Relaxed point defects in Bi2Te3 (R-3m)

Each is one defect in a periodic cell, named by the atoms that it adds and removes. Nearby atoms may have rearranged, and its site needn't be the most stable one. Unless it was free, the lattice is the bulk crystal's, which may come from another functional.

One Te vacancy (Bi20Te29, charge +2), relaxed in r2SCAN+rVV10:
49
Lattice="10.982 -3.8043 0 -4.3928 2.5362 -10.4893 0 15.2171 0" pbc="T T T"
Te -0.01 2.53 -10.47
Te 4.403 2.532 -10.468
Bi 2.221 1.25 -8.459
Bi -2.198 8.877 -8.494
Bi 0.001 12.666 -8.453
Bi 4.397 12.671 -8.478
Bi 6.581 1.312 -8.425
Bi 4.386 5.024 -8.403
Bi -0.036 5.069 -8.406
Bi 6.514 8.795 -8.413
Bi 2.172 8.967 -8.363
Bi -2.12 16.482 -8.356
Te 6.571 11.391 -6.772
Te 4.406 -0.029 -6.717
Te -2.242 3.803 -6.677
Te 2.171 3.787 -6.714
Te 6.591 3.832 -6.715
Te -0.027 7.636 -6.721
Te 4.338 7.608 -6.694
Te -2.221 11.413 -6.746
Te 2.178 11.472 -6.692
Te 0.006 15.199 -6.698
Te 0.033 10.106 -3.855
Te 0.038 2.497 -3.759
Te 4.473 2.546 -3.767
Te 8.781 2.527 -3.753
Te 2.176 6.284 -3.842
Te 6.608 6.353 -3.813
Te 4.402 10.148 -3.763
Te 8.79 10.156 -3.786
Te 2.237 13.934 -3.78
Bi -0.024 12.63 -2.16
Bi 2.282 1.281 -2.081
Bi 4.359 5.132 -2.099
Bi 8.815 5.122 -2.123
Bi 2.179 8.798 -2.112
Bi 6.596 8.874 -2.063
Bi -0.002 5.056 -2.05
Bi 8.99 -2.641 -1.918
Bi 6.593 1.534 -1.854
Bi 4.237 12.556 -1.91
Te 2.196 11.415 -0.085
Te -0.011 15.218 -0.081
Te 2.209 3.794 -0.017
Te 6.593 3.844 -0.027
Te 0.005 7.607 -0.038
Te 4.394 7.604 -0.027
Te 8.802 7.604 -0.037
Te 6.581 11.404 -0.01

One Te vacancy (Bi20Te29, charge -2), loosely relaxed in r2SCAN+rVV10:
49
Lattice="10.982 -3.8043 0 -4.3928 2.5362 -10.4893 0 15.2171 0" pbc="T T T"
Te -2.135 6.287 -10.466
Te 0.075 10.152 -10.487
Te 4.397 10.157 -10.476
Te 0.023 2.52 -10.4
Te 6.593 6.328 -10.433
Te 2.213 6.351 -10.353
Te -2.264 13.937 -10.44
Te 4.456 2.579 -10.34
Bi 6.593 8.848 -8.493
Bi -2.104 8.862 -8.488
Bi -0.008 12.735 -8.476
Bi -2.282 16.518 -8.546
Bi 6.651 1.217 -8.358
Bi 2.182 1.317 -8.398
Bi 0.06 5.035 -8.385
Bi 4.433 5.018 -8.435
Bi 2.257 8.847 -8.385
Bi 4.421 12.716 -8.432
Te -2.134 11.432 -6.782
Te 6.662 3.81 -6.712
Te 0.006 7.618 -6.681
Te 2.173 11.487 -6.721
Te 6.542 11.476 -6.746
Te -0.028 15.248 -6.747
Te 4.441 -0.004 -6.649
Te -2.21 3.753 -6.626
Te 2.213 3.805 -6.631
Te 4.384 7.631 -6.637
Te 4.402 10.071 -3.821
Te 8.839 10.082 -3.833
Te 2.184 13.966 -3.849
Te 4.536 2.433 -3.685
Te 8.812 2.43 -3.688
Te -0.002 2.508 -3.711
Te 2.28 6.305 -3.7
Te 6.666 6.289 -3.744
Te 0.051 10.094 -3.711
Bi 7.4 -1.984 -2.785
Bi 6.695 8.91 -2.153
Bi 4.384 12.623 -2.207
Bi 2.156 1.261 -2.099
Bi -0.04 12.734 -2.1
Bi 0.036 4.941 -2.048
Bi 4.472 4.995 -1.997
Bi 8.833 5.014 -2.02
Bi 2.25 8.827 -1.997
Bi 6.683 1.016 -1.929
Te 6.782 11.65 -0.279
Te 0.007 0.023 0

One Te vacancy (Bi20Te29, charge -1, atomic moments summing to 0.7 μB), relaxed in r2SCAN+rVV10:
49
Lattice="10.982 -3.8043 0 -4.3928 2.5362 -10.4893 0 15.2171 0" pbc="T T T"
Te 0.02 2.549 -10.474
Te -2.208 6.332 -10.48
Te -0.017 10.151 -10.483
Te 2.164 13.941 -10.453
Te 4.367 2.557 -10.45
Bi 2.224 8.79 -8.538
Bi 6.653 8.903 -8.54
Bi -2.213 16.532 -8.548
Bi 2.163 1.278 -8.38
Bi 6.552 1.254 -8.412
Bi -0.004 5.07 -8.42
Bi 4.403 5.097 -8.411
Bi -2.188 8.852 -8.446
Bi 4.373 12.647 -8.412
Bi -0.01 12.657 -8.406
Te 6.594 11.429 -6.771
Te 4.386 -0.02 -6.655
Te -2.261 3.792 -6.701
Te 2.161 3.835 -6.679
Te 6.571 3.807 -6.7
Te -0.009 7.632 -6.717
Te 4.401 7.647 -6.739
Te -2.252 11.412 -6.722
Te 2.164 11.393 -6.737
Te -0.077 15.245 -6.732
Te 8.794 2.505 -3.754
Te 2.218 6.314 -3.755
Te 6.598 6.333 -3.764
Te 0.019 10.142 -3.773
Te 4.448 10.183 -3.766
Te 2.301 13.935 -3.765
Te -0.071 2.506 -3.727
Te 4.451 2.495 -3.742
Te 8.789 10.208 -3.718
Bi 6.629 1.046 -2.187
Bi 2.202 1.246 -2.068
Bi 8.787 5.058 -2.059
Bi 2.22 8.882 -2.059
Bi 6.612 8.887 -2.057
Bi 0.058 12.698 -2.073
Bi 4.673 12.718 -2.13
Bi 8.594 -2.44 -2.003
Bi -0.002 5.047 -2.033
Bi 4.409 5.046 -2.015
Te 10.901 -3.761 -0.06
Te 2.263 11.45 -0.074
Te 6.578 3.749 -0.01
Te -0.003 7.601 -0.006
Te 8.789 7.626 -0.009

One Bi vacancy (Bi19Te30, charge -3), relaxed in r2SCAN+rVV10:
49
Lattice="10.982 -3.8043 0 -4.3928 2.5362 -10.4893 0 15.2171 0" pbc="T T T"
Bi -2.233 8.867 -8.49
Bi 2.175 8.9 -8.477
Bi 6.571 8.864 -8.47
Bi 6.512 1.196 -8.38
Bi 0.076 4.997 -8.387
Bi 4.283 4.982 -8.423
Bi 0.007 12.815 -8.4
Bi 4.392 12.796 -8.385
Bi -2.088 16.432 -8.402
Te 4.33 0.047 -6.766
Te 2.168 3.709 -6.8
Te -0.037 7.641 -6.757
Te 4.352 7.6 -6.775
Te -2.238 11.397 -6.757
Te 6.573 11.394 -6.756
Te 0.057 15.267 -6.776
Te -2.177 3.787 -6.707
Te 6.548 3.789 -6.739
Te 2.175 11.453 -6.726
Te 6.61 -1.278 -3.803
Te 0.028 2.522 -3.774
Te 4.417 2.519 -3.76
Te 8.807 2.531 -3.767
Te 2.22 6.345 -3.786
Te 6.605 6.344 -3.77
Te 8.814 10.143 -3.787
Te 0.02 10.152 -3.764
Te 4.42 10.159 -3.767
Te 2.222 13.952 -3.775
Bi 8.817 -2.517 -2.054
Bi 4.372 5.096 -2.055
Bi 8.752 5.096 -2.064
Bi 2.287 1.24 -1.956
Bi 6.617 1.245 -2.043
Bi -0.048 4.992 -1.974
Bi 2.185 8.828 -2.049
Bi 6.604 8.99 -1.975
Bi 0.002 12.711 -2.049
Bi 4.421 12.693 -2.044
Te -0.005 0.005 -0.024
Te 4.425 -0.009 -0.016
Te 8.775 -0.025 -0.029
Te 2.197 3.813 -0.032
Te 6.587 3.807 -0.014
Te 0 7.61 -0.035
Te 4.388 7.611 -0.011
Te 8.782 7.609 -0.016
Te 2.201 11.423 -0.01
Te 6.6 11.434 -0.032

One interstitial Te atom (Bi20Te31, charge -2), relaxed in r2SCAN+rVV10:
51
Lattice="10.982 -3.8043 0 -4.3928 2.5362 -10.4893 0 15.2171 0" pbc="T T T"
Te 4.306 2.606 -10.414
Te 5.794 8.149 -8.864
Bi 2.121 1.336 -8.554
Bi -2.145 8.865 -8.552
Bi -0.007 12.651 -8.566
Bi 4.354 12.759 -8.578
Bi -2.213 16.429 -8.584
Bi 6.541 1.307 -8.514
Bi -0.025 5.081 -8.531
Bi 2.581 8.789 -8.397
Bi 4.461 5.349 -8.221
Te -2.233 3.798 -6.858
Te 0.001 7.635 -6.864
Te 2.23 11.449 -6.857
Te 4.302 0.068 -6.83
Te 2.125 3.785 -6.792
Te 6.616 3.856 -6.753
Te -0.087 15.149 -6.821
Te -1.832 11.214 -6.656
Te 6.517 11.874 -6.68
Bi 6.476 8.861 -6.177
Te 3.771 7.435 -5.974
Te -0.041 2.227 -4.103
Te 8.751 2.526 -3.862
Te 4.243 10.272 -3.883
Te 2.218 13.932 -3.891
Te 6.578 -1.185 -3.775
Te 4.427 2.544 -3.833
Te 2.022 6.037 -3.771
Te 6.615 6.299 -3.774
Te 0.087 10.087 -3.763
Te 8.761 10.191 -3.775
Bi 2.135 1.24 -2.259
Bi -0.188 4.775 -2.253
Bi 8.75 -2.458 -2.086
Bi 6.563 1.284 -2.058
Bi 8.862 5.025 -2.082
Bi 6.538 8.954 -2.094
Bi 0.004 12.667 -2.088
Bi 4.282 12.67 -2.065
Bi 4.365 5.035 -2.027
Bi 2.188 8.729 -2.044
Te 0.068 7.153 -0.472
Te 8.628 7.841 -0.312
Te 0.015 0.045 -0.103
Te 4.329 0.033 -0.083
Te 2.165 3.755 -0.077
Te 2.124 11.325 -0.094
Te 6.54 11.469 -0.113
Te 6.598 3.842 -0.034
Te 4.455 7.546 -0.039

One interstitial Bi atom (Bi21Te30, charge +5), loosely relaxed in r2SCAN+rVV10:
51
Lattice="10.982 -3.8043 0 -4.3928 2.5362 -10.4893 0 15.2171 0" pbc="T T T"
Te 4.421 2.67 -10.48
Te 2.23 13.886 -10.454
Te -2.132 13.94 -10.448
Bi 2.285 1.399 -8.698
Bi 6.589 8.519 -8.748
Bi -2.209 8.534 -8.629
Bi -2.112 1.587 -8.529
Bi 0.075 5.107 -8.523
Bi 0.062 12.48 -8.481
Bi 4.272 12.797 -8.531
Bi 6.559 1.288 -8.424
Bi 2.245 8.869 -8.408
Bi 4.373 5.104 -8.283
Te -2.162 11.057 -6.891
Te 4.247 0.096 -6.796
Te 2.152 3.762 -6.756
Te 0.02 7.578 -6.78
Te 6.564 3.783 -6.703
Te -2.123 3.989 -6.748
Te 4.453 7.67 -6.699
Te 2.226 11.38 -6.728
Te -0.058 15.19 -6.737
Bi 8.289 10.198 -6.144
Te 6.406 12.481 -6.133
Te -0.005 2.478 -3.873
Te 4.409 2.529 -3.893
Te 8.84 2.605 -3.875
Te 2.24 6.342 -3.892
Te 2.253 13.812 -3.851
Te 6.592 6.323 -3.833
Te 4.414 10.053 -3.788
Te 0.058 10.159 -3.792
Te 6.608 -1.247 -3.736
Te 8.808 10.149 -3.368
Bi 0.09 5.028 -2.295
Bi 2.223 1.171 -2.227
Bi 6.638 1.545 -2.152
Bi 4.369 5.024 -2.13
Bi 8.797 5.145 -2.142
Bi 2.192 8.832 -2.092
Bi 4.317 12.575 -2.091
Bi 6.433 8.708 -1.979
Bi 8.905 -2.351 -1.871
Bi 0.191 12.517 -1.897
Te 4.335 -0.018 -0.051
Te 2.183 3.672 -0.139
Te 6.621 3.806 -0.11
Te 0.014 0.013 -0.03
Te 10.946 3.677 -0.04
Te 4.363 7.503 -0.001
Te 8.84 7.573 -0.018

One interstitial Bi atom (Bi21Te30, charge +3), relaxed in r2SCAN+rVV10:
51
Lattice="10.982 -3.8043 0 -4.3928 2.5362 -10.4893 0 15.2171 0" pbc="T T T"
Te 0.054 2.622 -10.484
Te -4.376 17.717 -10.484
Te -0.081 10.128 -10.426
Te 2.194 14.041 -10.402
Bi 6.666 8.832 -8.823
Bi 4.361 4.929 -8.501
Bi -2.265 8.662 -8.483
Bi 2.099 8.936 -8.498
Bi 4.318 12.72 -8.469
Bi -2.077 16.567 -8.538
Bi 6.546 1.174 -8.387
Bi 0.013 5.119 -8.389
Bi 0.078 12.78 -8.416
Bi 2.191 1.33 -8.303
Te 4.403 7.553 -6.928
Te -2.195 11.313 -6.903
Te 6.631 11.427 -6.939
Te 4.352 -0.016 -6.653
Te -2.199 3.809 -6.709
Te 6.522 3.754 -6.715
Te -0.039 7.653 -6.702
Te 2.173 11.432 -6.703
Te -0.026 15.259 -6.663
Te 2.177 3.873 -6.637
Bi 6.596 8.871 -5.248
Te 0.018 2.467 -3.855
Te 6.659 -1.215 -3.778
Te 4.397 2.532 -3.783
Te 8.825 2.552 -3.843
Te 2.228 6.301 -3.831
Te 0.026 10.125 -3.789
Te 2.238 13.9 -3.793
Te 6.548 6.319 -3.552
Te 4.398 10.242 -3.591
Te 8.776 10.203 -3.566
Bi 0.009 5.011 -2.193
Bi 2.185 1.216 -2.105
Bi 6.633 1.361 -2.104
Bi 2.122 8.78 -2.077
Bi 8.819 -2.39 -1.989
Bi 4.272 4.989 -1.951
Bi 8.86 5.03 -2.023
Bi 0.096 12.62 -1.995
Bi 4.463 12.891 -2.013
Bi 6.511 8.919 -1.674
Te 0.003 7.513 -0.092
Te 2.279 11.429 -0.068
Te 8.787 0.001 -0.002
Te 2.145 3.713 -0.008
Te 6.573 3.837 -0.007
Te 8.785 7.607 -0.001

Te in place of one Bi atom (Bi37Te58, charge +1), relaxed in r2SCAN+rVV10:
95
Lattice="-4.3928 10.1447 -10.4893 -15.3748 3.8043 0 -4.3928 12.6809 10.4893" pbc="T T T"
Bi -17.58 12.672 -8.467
Bi -13.193 12.67 -8.464
Bi -8.792 12.655 -8.465
Te -4.389 7.606 -6.758
Te -15.373 11.408 -6.756
Te -10.981 11.403 -6.76
Te -6.582 11.401 -6.759
Te -17.564 15.209 -6.759
Te -13.167 15.221 -6.756
Te -8.782 15.196 -6.768
Te -10.984 6.345 -3.738
Te -6.592 6.349 -3.736
Te -13.179 10.149 -3.74
Te -8.79 10.15 -3.736
Te -17.576 10.153 -3.737
Te -4.397 10.153 -3.741
Te -10.973 13.945 -3.724
Te -15.379 13.953 -3.74
Te -6.597 13.952 -3.734
Te -17.578 17.759 -3.738
Te -13.171 17.757 -3.743
Te -8.79 17.753 -3.728
Bi -13.165 5.08 -2.025
Bi -8.781 5.078 -2.03
Bi -4.385 5.076 -2.034
Bi -15.361 8.882 -2.04
Bi -10.976 8.876 -2.029
Bi -6.589 8.881 -2.043
Bi -17.564 12.689 -2.041
Bi -13.176 12.68 -2.032
Bi -8.778 12.686 -2.028
Bi -19.764 16.499 -2.038
Bi -15.362 16.498 -2.044
Bi -10.966 16.497 -2.025
Bi -6.578 16.495 -2.024
Bi -17.574 20.306 -2.039
Bi -13.165 20.299 -2.027
Bi -8.77 20.298 -2.024
Te -15.375 3.807 -0.003
Te -10.979 3.805 0
Te -6.587 3.806 0.002
Te -2.194 3.808 0.001
Te -13.179 7.61 -0.002
Te -8.782 7.61 0
Te -4.392 7.64 0.028
Te -15.375 11.404 -0.009
Te -10.981 11.412 0.008
Te -6.563 11.398 0.033
Te -17.6 15.203 0.022
Te -13.195 15.217 -0.002
Te -8.785 15.209 0.009
Te -19.77 19.024 -0.002
Te -15.393 19.017 -0.009
Te -10.983 19.017 -0.003
Te -21.963 22.824 -0.005
Te -17.571 22.826 -0.005
Te -13.183 22.82 -0.006
Bi -15.38 6.327 2.026
Bi -10.995 6.332 2.021
Bi -6.593 6.302 1.996
Bi -17.586 10.109 2.006
Bi -13.195 10.134 2.028
Te -4.408 10.132 1.978
Bi -8.819 10.153 2.001
Bi -11.006 13.949 2.033
Bi -15.372 13.961 2.003
Bi -6.621 13.951 2.01
Bi -17.56 17.753 2.007
Bi -13.178 17.758 2.031
Bi -8.792 17.752 2.028
Bi -19.778 21.554 2.023
Bi -15.385 21.552 2.026
Bi -10.987 21.55 2.023
Te -15.377 8.874 3.737
Te -10.971 8.868 3.738
Te -6.499 8.92 3.667
Te -17.657 12.723 3.678
Te -13.191 12.672 3.735
Te -8.795 12.685 3.726
Te -19.768 16.376 3.679
Te -15.367 16.483 3.727
Te -10.979 16.487 3.734
Te -6.579 16.477 3.735
Te -17.576 20.277 3.732
Te -13.175 20.29 3.732
Te -15.406 11.433 6.736
Te -19.771 19.002 6.74
Te -10.986 11.416 6.753
Te -6.598 11.417 6.757
Te -17.574 15.225 6.761
Te -13.181 15.224 6.752
Te -8.789 15.236 6.76
Bi -10.979 13.949 8.458
Bi -6.575 13.949 8.461
Bi -15.364 13.963 8.463

Bi in place of one Te atom (Bi39Te56, charge -1), relaxed in r2SCAN+rVV10:
95
Lattice="-4.3928 10.1447 -10.4893 -15.3748 3.8043 0 -4.3928 12.6809 10.4893" pbc="T T T"
Bi -8.811 12.69 -8.46
Bi -17.563 12.678 -8.448
Bi -13.21 12.676 -8.449
Te -15.375 11.4 -6.76
Te -10.993 11.412 -6.761
Te -17.565 15.222 -6.762
Te -13.171 15.223 -6.765
Te -8.792 15.225 -6.766
Te -4.402 7.601 -6.746
Te -6.6 11.413 -6.746
Bi -4.39 10.151 -4.106
Te -6.589 6.336 -3.753
Te -17.574 10.135 -3.76
Te -15.361 13.963 -3.767
Te -6.612 13.962 -3.765
Te -17.558 17.765 -3.768
Te -10.983 6.348 -3.725
Te -13.172 10.15 -3.728
Te -8.798 10.157 -3.748
Te -10.99 13.956 -3.728
Te -13.179 17.761 -3.737
Te -8.78 17.76 -3.734
Bi -6.471 8.951 -2.2
Bi -17.649 12.739 -2.203
Bi -19.765 16.393 -2.205
Bi -13.172 5.087 -2.028
Bi -8.766 5.099 -2.02
Bi -4.383 5.092 -2.03
Bi -15.367 8.904 -2.027
Bi -10.954 8.885 -2.017
Bi -13.188 12.687 -2.028
Bi -8.773 12.689 -2.032
Bi -15.381 16.485 -2.04
Bi -10.978 16.499 -2.039
Bi -6.568 16.485 -2.031
Bi -17.575 20.283 -2.031
Bi -13.169 20.299 -2.034
Bi -8.773 20.298 -2.031
Te -10.994 3.804 0.003
Te -6.588 3.8 -0.004
Te -2.201 3.803 -0.003
Te -13.187 7.604 0.005
Te -8.813 7.593 0.02
Te -4.396 7.614 -0.019
Te -15.366 11.405 0.008
Te -10.983 11.416 -0.003
Te -6.59 11.407 -0.022
Te -17.583 15.215 -0.026
Te -13.182 15.225 -0.006
Te -8.788 15.224 -0.002
Te -19.771 19.039 0.006
Te -15.375 19.021 -0.007
Te -10.981 19.027 0.002
Te -21.968 22.829 -0.004
Te -17.57 22.83 -0.003
Te -13.178 22.827 0.001
Te -8.793 22.823 0.002
Bi -15.369 6.337 2.038
Bi -6.603 6.349 2.001
Bi -10.943 6.383 2.002
Bi -17.594 10.15 2.005
Bi -8.801 10.133 2.007
Bi -4.414 10.133 2.005
Bi -13.228 10.162 2.005
Bi -15.408 13.94 1.993
Bi -11.001 13.934 2.036
Bi -6.599 13.92 1.998
Bi -17.597 17.725 1.994
Bi -13.196 17.742 2.029
Bi -8.792 17.734 2.031
Bi -19.781 21.498 1.989
Bi -15.396 21.548 2.032
Bi -10.991 21.556 2.034
Te -15.385 8.877 3.727
Te -10.982 8.886 3.724
Te -6.589 8.874 3.717
Te -17.582 12.682 3.718
Te -13.193 12.685 3.727
Te -8.784 12.673 3.72
Te -19.774 16.472 3.715
Te -15.388 16.473 3.715
Te -10.985 16.477 3.731
Te -6.593 16.466 3.72
Te -17.578 20.273 3.718
Te -13.188 20.282 3.731
Te -15.373 11.416 6.749
Te -10.986 11.408 6.754
Te -6.586 11.419 6.751
Te -17.567 15.225 6.754
Te -13.174 15.229 6.759
Te -8.785 15.225 6.756
Te -19.769 19.037 6.758
Bi -15.359 13.962 8.459
Bi -10.97 13.951 8.452
Bi -6.576 13.96 8.46
